Relaxed surfaces of NbVO5 (Pnma)

Miller indices refer to the conventional cell with roughly a = 11.9 Å, b = 5.5 Å, c = 6.9 Å. A slab's termination, or an adsorbate's site, needn't be the most stable one. Unless it was free, the lattice is the bulk crystal's, which may come from another functional.

A (011) slab (12 Nb, 60 O and 12 V atoms), relaxed in r2SCAN+rVV10:
84
Lattice="8.9005 0 0 0 11.8808 0 0 0 29.1497" pbc="T T F"
O 4.594 10.221 7.378
O 8.671 7.264 7.618
O 5.53 6.165 7.986
V 4.336 10.101 8.923
V 8.724 7.775 9.101
O 0.221 9.548 9.145
O 2.672 10.655 9.281
O 4.549 8.458 9.427
Nb 5.391 6.679 9.592
O 7.196 7.55 9.841
O 5.559 11.12 9.77
O 8.186 0.126 9.979
O 1.072 6.851 9.997
Nb 0.941 11.029 10.008
O 3.614 5.815 10.067
O 1.862 0.952 10.446
O 6.371 5.035 10.512
O 4.628 1.532 10.701
O 0.173 4.448 10.741
Nb 6.464 0.576 10.752
Nb 2.006 5.429 10.835
O 7.131 2.433 10.977
O 2.655 3.514 11.068
V 3.046 1.869 11.236
V 7.503 4.09 11.278
O 0.989 10.323 11.734
O 5.271 7.25 11.916
O 6.549 11.812 12.422
O 2.139 6.031 12.559
O 2.975 1.427 12.917
O 7.432 4.399 13.013
V 5.407 7.724 13.45
O 5.803 9.414 13.535
V 0.902 9.979 13.456
O 1.19 8.314 13.718
O 8.33 10.4 14.054
O 6.642 6.812 14.234
O 3.866 7.446 14.248
O 2.113 10.883 14.198
Nb 2.09 6.723 14.408
Nb 6.32 11.091 14.368
O 4.633 11.784 14.509
O 0.33 5.844 14.641
Nb 2.873 0.783 14.742
Nb 7.544 5.151 14.782
O 7.222 0.871 14.916
O 1.097 1.506 14.902
O 2.85 4.943 14.952
O 5.534 4.46 15.095
O 3.774 2.373 15.431
O 8.061 3.474 15.615
V 8.457 1.783 15.7
V 4.062 4.038 15.694
O 6.432 10.339 16.137
O 1.988 7.367 16.233
O 2.824 0.091 16.591
O 7.315 5.872 16.728
O 8.593 1.309 17.234
O 3.975 4.382 17.416
V 1.918 7.809 17.913
V 6.361 10.03 17.872
O 2.308 9.454 18.082
O 6.732 8.374 18.173
Nb 2.957 11.37 18.315
Nb 7.399 6.516 18.398
O 0.335 7.472 18.449
O 4.79 10.389 18.409
O 7.493 10.975 18.638
O 3.101 6.892 18.704
Nb 4.022 5.088 19.141
O 1.349 11.755 19.083
O 3.891 0.91 19.152
O 5.678 6.067 19.171
O 6.668 1.61 19.309
O 8.304 5.18 19.379
Nb 8.473 0.739 19.558
O 0.415 2.517 19.722
O 2.292 4.715 19.869
V 5.14 1.834 20.048
O 4.743 3.607 20.004
V 0.627 4.16 20.227
O 8.334 0.224 21.163
O 5.193 1.324 21.532
O 0.369 4.28 21.772
